Relaxed structures: amorphous Zr50N35Ta10B5

A learned potential made each cell by melting and quenching, and DFT then relaxed it at 0 K.

A cell of the glass, with its volume free (5 B, 35 N, 10 Ta and 50 Zr atoms), relaxed in r2SCAN:
100
Lattice="11.5883 0 0 0 11.5883 0 0 0 11.5883" pbc="T T T"
Zr 1.42 8.486 0.019
Zr 6.651 8.646 0.137
N 2 1.45 0.167
Zr 3.94 0.093 0.365
Zr 0.045 2.745 0.387
Ta 4.11 5.836 0.657
Ta 0.889 11.371 0.773
N 2.357 6.74 0.867
Zr 9.943 7.965 1.135
Zr 8.716 2.392 1.226
N 5.406 7.199 1.248
B 10.541 0.561 1.49
N 1.892 9.839 1.671
Zr 5.62 2.294 1.849
Zr 7.099 5.373 1.904
N 9.005 9.867 1.989
Zr 2.418 2.163 2.226
Zr 1.409 5.197 2.202
N 4.028 0.638 2.452
N 0.531 3.127 2.576
B 9.179 6.352 2.679
Zr 2.506 8.021 2.763
Ta 8.468 0.083 2.908
Zr 11.129 9.995 2.958
Zr 10.241 4.137 3.193
Zr 5.433 7.355 3.318
Zr 5.533 10.806 3.256
Ta 4.253 4.568 3.388
N 9.11 1.99 3.456
Zr 11.264 1.263 3.558
Zr 2.411 10.969 3.594
Zr 8.294 8.664 3.66
N 6.24 1.291 3.789
N 6.099 5.223 4.043
Zr 11.263 7.293 4.065
N 0.433 5.235 4.189
N 1.387 9.11 4.29
Ta 4.219 1.788 4.39
Zr 7.373 2.998 4.422
N 2.065 1.303 4.477
N 7.408 10.578 4.52
Zr 8.132 5.784 4.789
Zr 1.437 3.315 4.869
N 10.15 9.123 4.877
Ta 2.37 5.861 5.107
N 9.231 4.054 5.198
B 4.225 10.818 5.272
N 7.183 7.539 5.463
Zr 3.255 8.655 5.848
Zr 9.141 10.804 5.752
Ta 10.867 5.122 5.913
Zr 6.144 0.592 6.012
Zr 6.262 9.276 6.008
Zr 5.378 6.113 6.054
Zr 0.449 9.82 6.1
N 7.904 1.73 6.37
Zr 9.883 2.39 6.374
Zr 9.475 7.797 6.54
B 4.708 2.413 6.614
Zr 2.758 0.729 6.673
N 3.321 6.467 6.899
B 1.183 4.54 6.968
Zr 1.184 6.918 7.595
N 6.842 10.639 7.576
Zr 6.696 3.539 7.68
N 1.354 10.998 7.796
Zr 3.475 4.224 7.933
N 5.595 5.442 8.097
Zr 8.039 0.682 8.342
N 10.124 1.734 8.433
Zr 10.067 5.443 8.569
N 8.918 7.31 8.572
Zr 10.961 11.415 8.593
Zr 0.544 3.005 8.651
Ta 2.254 9.424 8.654
N 2.733 2.322 8.843
Zr 4.143 7.03 8.906
Zr 8.022 9.293 8.934
Zr 4.904 1.63 9.01
Zr 7.173 6.275 9.325
Zr 5.145 10.122 9.26
N 7.176 2.203 9.474
N 1.839 7.647 9.59
Zr 1.982 0.529 9.733
Zr 10.641 8.144 9.676
N 6.09 8.166 9.68
Ta 9.215 2.859 9.875
N 10.993 4.119 10.14
N 3.509 5.225 10.229
Zr 1.235 5.672 10.499
Ta 6.64 3.652 10.917
Zr 3.254 3.136 10.953
N 8.832 8.699 11.002
Zr 6.836 0.551 11.173
N 5.103 1.962 11.247
N 7.299 5.55 11.296
N 11.275 7.025 11.381
Zr 9.524 10.754 11.539
Zr 9.58 5.195 11.567
N 5.514 10.354 11.567

A cell of the glass, with its volume free (5 B, 35 N, 10 Ta and 50 Zr atoms), relaxed in r2SCAN:
100
Lattice="11.4909 0 0 0 11.4909 0 0 0 11.4909" pbc="T T T"
Zr 8.613 10.295 0.032
N 2.045 10.799 0.087
Zr 5.078 2.577 0.494
Zr 3.39 6.378 0.453
N 1.129 7.539 0.532
Zr 0.922 3.065 0.552
N 8.378 8.312 0.725
Zr 0.112 11.48 0.717
Zr 10.681 8.379 0.95
N 1.9 4.934 0.973
Zr 5.856 8.213 0.998
N 10.217 3.328 1.183
Zr 6.611 5.149 1.193
Zr 3.099 0.67 1.746
Zr 6.324 11.143 1.691
Zr 8.159 2.325 1.787
Zr 2.116 9.029 1.754
N 4.955 6.384 1.951
N 1.09 1.442 2.209
Zr 9.585 5.119 2.2
Ta 0.899 6.097 2.308
N 3.805 2.627 2.4
N 0.101 9.824 2.439
N 10.366 7.046 2.615
Zr 3.888 4.698 2.833
Zr 8.312 8.079 2.793
N 6.211 9.184 2.943
Zr 9.504 10.996 2.994
Zr 10.836 2.407 3.083
N 7.543 0.715 3.207
Ta 4.244 9.926 3.503
Zr 5.544 1.994 3.595
B 2.183 7.266 3.666
N 9.085 3.672 3.772
Zr 2.16 2.529 3.982
Zr 5.46 7.208 3.985
Zr 1.136 11.22 3.954
Zr 11.316 8.342 4.058
N 9.116 9.349 4.436
N 10.536 0.675 4.487
Ta 6.93 10.576 4.506
B 5.227 4.391 4.788
Zr 8.469 1.793 4.936
Zr 7.465 4.902 4.858
B 3.796 3.742 5.22
Zr 1.943 5.436 5.33
Zr 10.507 4.555 5.438
N 6.331 0.926 5.523
N 0.674 9.725 5.49
Zr 4.135 0.253 5.63
N 1.902 1.089 5.601
Zr 2.63 8.644 5.669
N 6.28 6.735 5.947
Zr 8.409 7.924 5.901
Ta 11.294 1.806 6.137
Zr 10.12 10.569 6.055
N 8.879 5.49 6.501
Zr 5.833 2.796 6.56
Zr 5.812 8.725 6.811
Ta 4.646 5.446 6.873
N 0.333 5.678 6.876
N 9.434 1.161 7.003
Zr 2.726 2.581 7.123
Zr 1.33 11.03 7.17
Zr 7.418 0.248 7.388
Zr 8.707 3.284 7.676
Ta 7.242 6.145 7.766
N 2.111 8.849 7.921
N 0.775 1.555 8.015
Ta 10.209 6.069 8.109
Zr 1.801 6.724 8.086
N 11.033 10.308 8.103
N 4.447 3.668 8.174
Zr 3.742 10.144 8.338
N 6.842 2.207 8.424
Zr 0.393 3.671 8.602
B 7.129 8.113 8.715
Zr 9.463 9.084 8.758
Zr 10.368 0.623 9.061
Zr 4.79 1.486 9.105
N 8.417 5.096 9.185
N 11.144 7.46 9.248
N 8.381 11.074 9.354
Zr 6.226 4.206 9.52
Zr 4.942 7.378 9.543
Ta 3.139 4.085 9.741
Ta 6.531 10.036 9.719
Zr 0.93 9.276 9.82
Zr 1.961 1.009 9.872
Zr 7.558 1.468 10.33
Zr 8.087 6.913 10.628
N 0.069 1.574 10.684
Zr 9.438 3.918 10.718
Zr 0.516 5.954 10.696
N 10.623 9.96 10.822
B 5.704 0.304 10.995
N 3.109 2.442 10.962
Ta 4 10.252 11.117
N 3.899 8.296 11.437
N 7.173 3.367 11.477

A cell of the glass, with its volume free (5 B, 35 N, 10 Ta and 50 Zr atoms), relaxed in r2SCAN:
100
Lattice="11.5167 0 0 0 11.5167 0 0 0 11.5167" pbc="T T T"
Zr 9.953 0.601 0.124
Ta 9.138 6.821 0.119
N 6.753 9.88 0.104
N 1.467 7.847 0.16
Ta 6.886 0.633 0.257
Zr 6.18 7.444 0.483
Zr 11.375 9.204 0.527
N 5.838 5.214 0.68
N 10.114 5.052 0.864
N 1.624 10.608 0.905
Zr 5.121 3.18 1.234
Zr 3.037 8.771 1.277
Ta 8.407 9.911 1.418
Zr 11.163 3.202 1.521
Zr 3.162 0.511 1.687
Zr 8.005 4.749 1.831
B 9.703 8.136 1.848
Ta 2.324 4.298 2.138
Zr 5.58 10.163 2.078
Ta 0.385 0.087 2.24
N 3.401 2.523 2.405
N 5.099 8.053 2.393
B 7.206 0.31 2.46
Zr 10.883 6.258 2.742
Zr 5.015 5.931 2.84
Ta 9.303 0.918 3.033
N 6.164 3.98 3.085
N 3.738 10.502 3.2
Zr 7.726 7.672 3.279
N 11.131 1.851 3.397
N 0.578 4.371 3.359
Ta 1.622 2.284 3.705
Zr 10.349 9.441 3.742
N 9.117 5.648 3.817
Zr 7.006 2.227 3.93
Zr 4.307 3.425 4.307
Zr 1.877 10.296 4.394
Zr 10.203 3.653 4.464
Zr 4.633 8.677 4.516
Zr 7.476 10.508 4.457
B 0.523 7.958 4.687
N 6.013 6.929 4.763
Zr 4.672 0.285 4.895
Zr 7.276 5.163 4.867
N 9.428 11.385 4.853
Ta 11.316 0.648 5.121
N 8.668 8.601 5.085
Zr 1.537 4.847 5.359
N 7.911 3.275 5.684
Zr 10.082 6.874 5.691
B 0.161 9.125 5.921
Zr 4.546 5.932 6.172
N 3.771 3.784 6.338
N 10.993 4.748 6.342
Zr 8.777 1.421 6.385
Zr 6.983 8.132 6.471
N 8.163 6.202 6.677
Zr 2.127 7.934 6.663
N 4.502 8.042 6.727
Zr 9.494 10.072 6.683
Zr 2.817 1.886 6.779
Zr 5.795 2.99 6.994
N 2.33 5.91 7.029
N 4.669 0.881 7.18
Zr 9.018 4.258 7.238
Zr 0.095 2.724 7.28
Ta 1.057 10.94 7.278
Zr 4.043 10.077 7.491
Zr 6.522 11.336 7.561
N 5.541 5.248 8.018
N 9.687 2.49 8.244
N 9.061 8.679 8.205
N 8.596 11.501 8.204
Zr 0.41 5.662 8.349
Zr 3.388 4.597 8.428
N 1.24 1.159 8.625
B 2.025 9.413 8.572
N 6.107 9.434 8.567
Zr 8.704 6.728 8.715
Zr 11.186 8.746 8.798
Zr 10.577 0.547 8.926
Zr 5.398 7.289 8.917
Zr 7.835 1.874 9.394
Zr 4.61 1.57 9.575
Zr 8.086 9.884 9.748
N 2.022 5.521 9.905
Ta 2.493 7.767 9.938
N 10.447 6.383 9.955
Zr 6.366 4.508 10.054
Zr 1.471 2.872 10.153
Zr 9.925 3.952 10.276
N 7.356 7.008 10.274
Zr 1.787 11.049 10.276
N 10.897 10.472 10.387
Zr 4.919 9.946 10.486
N 11.11 2.282 10.948
N 6.178 2.378 10.901
N 4.325 7.779 10.918
Zr 3.77 5.549 11.332
Zr 0.536 5.937 11.407

A cell of the glass, with its volume free (5 B, 35 N, 10 Ta and 50 Zr atoms), relaxed in r2SCAN:
100
Lattice="11.5431 0 0 0 11.5431 0 0 0 11.5431" pbc="T T T"
Ta 11.474 2.096 0.012
Zr 2.389 4.677 0.005
N 8.47 4.96 0.091
Zr 0.042 8.037 0.244
Zr 5.503 1.362 0.342
N 4.001 3.21 0.429
Zr 8.447 7.412 0.536
N 6.628 8.696 0.657
N 2.101 9.136 0.771
N 3.39 6.317 0.873
N 6.931 2.864 0.959
Zr 4.129 10.219 1.125
N 9.738 1.752 1.222
Zr 5.241 7.224 1.435
Zr 10.182 11.188 1.368
Zr 2.588 1.618 1.463
B 0.748 3.825 1.526
N 6.199 11.404 1.641
N 6.002 5.368 2.042
Zr 7.964 4.536 2.053
Ta 2.35 7.496 2.116
Zr 7.878 1.366 2.338
N 0.226 7.954 2.437
Zr 4.91 3.623 2.483
Zr 1.31 10.084 2.562
Zr 6.955 9.649 2.721
Ta 11.223 5.97 2.765
Zr 10.687 2.804 2.903
N 8.745 10.723 2.891
N 3.206 11.281 2.935
Zr 10.098 8.913 3.421
Zr 5.127 0.72 3.531
N 9.712 4.674 3.47
Zr 2.016 4.018 3.623
N 6.476 2.682 3.702
N 2.212 8.392 4.001
N 4.076 4.837 4.142
Ta 5.721 6.255 4.094
N 9.234 1.59 4.205
Zr 4.112 9.374 4.193
Ta 8.782 6.519 4.286
N 0.758 2.47 4.568
N 0.881 5.645 4.56
N 6.064 10.504 4.627
Zr 2.3 0.903 4.669
Zr 8.369 3.506 4.828
Zr 8.098 11.431 5.001
Zr 2.869 6.507 5.16
N 4.143 1.692 5.303
Zr 5.373 3.408 5.474
N 4.815 7.629 5.523
Zr 1.305 9.456 5.599
Zr 10.787 1.168 5.665
Ta 11.396 6.924 5.816
Zr 6.785 8.698 5.781
Zr 0.003 4.07 5.98
N 3.152 10.458 6.047
B 9.534 5.499 6.212
B 9.06 7.186 6.501
Zr 5.007 11.525 6.521
Zr 9.905 9.545 6.627
N 7.181 3.426 6.729
Zr 7.199 5.679 6.73
N 9.302 0.068 6.84
N 1.71 7.627 6.781
Zr 3.151 2.825 7.177
Zr 3.785 8.524 7.354
N 11.03 2.329 7.461
Zr 2.064 11.538 7.715
Zr 9.055 3.373 7.817
B 5.926 9.621 7.959
Ta 7.709 11.26 8.138
N 4.033 1.126 8.242
Zr 1.794 5.993 8.279
Ta 10.254 6.079 8.264
Zr 6.199 2.318 8.446
N 6.564 6.452 8.569
Zr 8.096 8.254 8.587
Zr 0.408 8.658 8.591
Zr 4.687 5.209 8.703
Zr 10.4 0.726 8.787
N 8.327 1.631 8.991
Zr 0.628 3.294 8.972
N 3.822 7.099 8.958
N 2.662 4.161 9.205
N 6.6 9.827 9.286
Zr 4.609 11.016 9.556
Ta 7.997 5.572 9.736
Zr 3.335 2.205 10.042
B 9.848 7.36 10.124
Zr 5.719 7.936 10.072
Ta 9.989 9.813 10.38
Zr 2.915 7.834 10.745
N 10.867 0.126 10.833
Zr 8.563 2.581 10.949
Zr 1.404 10.887 10.969
Zr 7.253 10.461 11.211
N 3.503 0.343 11.339
Zr 10.681 5.092 11.256
Zr 5.885 4.405 11.404

A cell of the glass, with its volume free (5 B, 35 N, 10 Ta and 50 Zr atoms), relaxed in r2SCAN:
100
Lattice="11.4676 0 0 0 11.4676 0 0 0 11.4676" pbc="T T T"
Zr 10.118 1.596 0.102
Zr 1.335 3.131 0.242
N 9.04 3.445 0.165
N 8.407 9.48 0.23
B 5.869 4.136 0.375
Zr 6.239 9.18 0.361
Ta 7.69 11.458 0.368
Zr 5.299 6.441 0.554
Ta 7.875 5.054 0.66
N 9.577 6.307 0.932
Zr 2.367 5.731 1.157
Ta 10.212 10.111 1.153
Zr 1.336 0.26 1.578
N 0.063 2.313 1.701
Zr 11.358 7.509 1.732
N 0.82 9.634 1.671
Zr 2.915 8.582 1.842
N 8.914 0.414 1.914
Zr 4.237 2.693 1.914
Zr 10.261 4.314 1.889
N 3.423 0.608 2.015
N 2.608 3.931 2.231
Zr 8.279 7.65 2.337
N 4.395 6.607 2.42
Zr 7.444 2.138 2.494
N 6.743 9.185 2.502
N 8.104 4.298 2.643
Zr 5.242 11.017 2.773
N 1.741 6.945 3.027
Zr 6.188 5.088 3.239
Zr 10.279 1.408 3.323
Zr 1.313 2.915 3.581
N 3.617 9.471 3.599
Zr 8.137 10.468 3.677
N 0.789 0.651 3.807
Zr 5.502 8.016 3.885
Zr 11.275 10.057 3.898
Zr 3.306 5.481 3.973
N 6.726 0.602 4.138
N 10.797 3.73 4.055
Zr 2.775 0.063 4.299
Zr 0.226 5.815 4.33
Zr 8.724 4.094 4.67
Zr 1.955 8.303 4.798
Zr 5.296 2.199 4.904
Zr 9.479 7.651 5.042
B 4.116 9.59 4.993
N 9.789 11.433 4.983
N 5.077 6.166 5.183
B 1.796 4.462 5.528
Ta 8.218 1.288 5.647
B 7.389 8.733 5.647
N 1.2 10.187 5.656
Zr 5.952 10.713 5.927
N 0.012 7.305 6.023
Ta 0.253 0.517 6.088
Zr 7.019 6.173 6.183
Ta 2.439 2.493 6.326
Zr 11.096 3.453 6.322
N 9.012 2.941 6.659
Zr 9.112 10.25 6.737
N 6.306 1.357 6.786
Zr 4.299 4.688 6.801
Zr 4.493 7.871 6.846
Zr 1.437 6.218 7.169
Zr 2.862 10.439 7.179
Zr 0.259 9.007 7.426
Zr 7.143 3.265 7.641
Zr 9.754 6.594 7.739
N 3.464 6.284 7.769
N 5.242 10.058 7.825
Zr 4.369 1.318 7.966
N 8.049 5.334 7.992
N 3.257 3.117 8.176
Zr 7.137 8.683 8.203
N 11.243 5.079 8.272
Ta 9.6 1.58 8.483
N 9.376 8.574 8.564
Zr 6.953 0.257 8.713
Zr 1.323 3.713 8.883
N 1.148 7.658 9.05
Zr 1.064 0.648 9.239
N 3.065 11.223 9.297
Ta 6.743 5.609 9.539
Zr 9.696 4.184 9.629
Ta 4.434 9.548 9.606
N 5.506 1.826 9.677
Zr 3.226 6.892 9.715
B 5.756 7.658 9.819
Zr 9.701 10.287 9.831
N 11.301 2.463 9.94
N 8.531 0.82 10.127
Zr 4.259 3.63 10.087
Zr 0.196 6.349 10.387
N 2.119 4.925 10.531
Zr 1.305 9.29 10.619
Ta 7.138 2.605 10.668
Zr 8.863 7.565 10.732
N 10.866 8.479 11.131
Zr 4.108 0.466 11.197

A cell of the glass, with its volume free (5 B, 35 N, 10 Ta and 50 Zr atoms), relaxed in r2SCAN:
100
Lattice="11.5358 0 0 0 11.5358 0 0 0 11.5358" pbc="T T T"
Ta 7.99 1.52 0.094
Zr 6.292 3.794 0.053
Ta 9.272 10.558 0.061
B 1.865 4.047 0.235
Zr 0.905 11.474 0.202
N 5.771 1.625 0.445
Zr 3.6 2.109 0.621
Zr 9.562 3.889 0.593
Zr 8.85 7.593 0.621
N 3.661 7.224 0.692
B 10.253 0.975 0.829
N 7.499 9.375 0.813
Zr 5.985 11.024 0.982
N 5.863 5.619 1.219
Zr 0.302 5.641 1.262
N 1.432 9.537 1.269
N 7.771 3.086 1.622
N 9.708 5.82 1.638
Zr 0.565 2.477 1.657
Zr 3.68 5.09 1.668
N 2.176 1.155 1.838
Zr 5.558 7.536 2.132
Zr 2.283 7.78 2.304
Zr 7.706 5.228 2.381
Zr 10.85 10.292 2.433
N 4.468 3.355 2.686
N 7.819 7.452 2.694
Zr 2.158 10.837 2.83
Zr 8.01 9.619 2.919
Zr 9.207 1.607 2.961
Zr 6.152 2.053 2.988
N 6.512 11.261 3.032
N 0.807 6.284 3.307
N 3.949 6.499 3.405
Zr 10.274 6.963 3.351
Zr 3.115 2.19 3.929
Zr 4.589 10.731 4.11
N 3.077 8.874 4.223
N 0.395 10.13 4.237
N 9.64 11.531 4.24
Zr 0.034 4.13 4.352
N 9.31 5.375 4.451
N 7.777 2.026 4.587
Zr 4.928 4.94 4.571
Zr 0.275 0.866 4.716
N 2.541 0.157 4.792
Zr 7.727 7.183 4.823
N 5.069 1.214 4.852
Ta 7.911 3.971 5.024
Zr 2.148 6.528 5.001
N 7.994 9.356 5.115
Zr 6.978 11.468 5.22
Ta 4.781 7.98 5.281
N 1.409 2.595 5.521
Zr 10.109 9.787 5.489
Zr 1.779 9.732 5.736
N 5.322 9.859 5.976
Zr 9.186 1.364 6.19
Ta 2.687 4.044 6.299
Zr 5.552 2.531 6.437
Zr 2.746 1.056 6.728
Zr 9.666 5.477 6.716
N 4.595 4.584 7.007
Zr 7.243 8.99 7.081
Zr 6.508 5.587 7.2
N 8.422 7.125 7.157
N 0.005 9.317 7.197
Zr 0.006 2.75 7.296
N 5.466 7.603 7.266
B 7.076 1.025 7.519
N 2.58 10.532 7.631
Ta 3.7 6.5 7.681
Ta 0.977 5.618 7.813
Zr 4.476 9.535 8.087
Zr 0.049 11.267 8.225
N 10.052 1.413 8.315
N 1.453 1.42 8.403
Zr 10.064 8.222 8.408
B 6.03 7.528 8.621
Zr 1.609 8.616 8.575
Zr 8.263 3.031 8.816
Zr 8.566 11.392 8.861
Zr 4.196 3.928 9.155
N 3.521 7.854 9.41
Zr 2.819 0.157 9.543
Zr 8.011 6.307 9.456
Zr 5.782 0.985 9.637
Zr 10.727 4.987 9.676
B 0.242 7.088 9.682
Ta 1.557 2.978 9.752
N 1.387 10.074 10.149
N 4.747 10.553 10.083
Ta 10.634 1.911 10.279
Zr 6.698 9.263 10.298
Zr 2.318 6.285 10.538
Zr 5.204 6.633 10.683
N 7.383 11.318 10.665
Ta 0.237 8.644 11.315
Zr 3.373 9.202 11.253
N 0.255 3.801 11.383
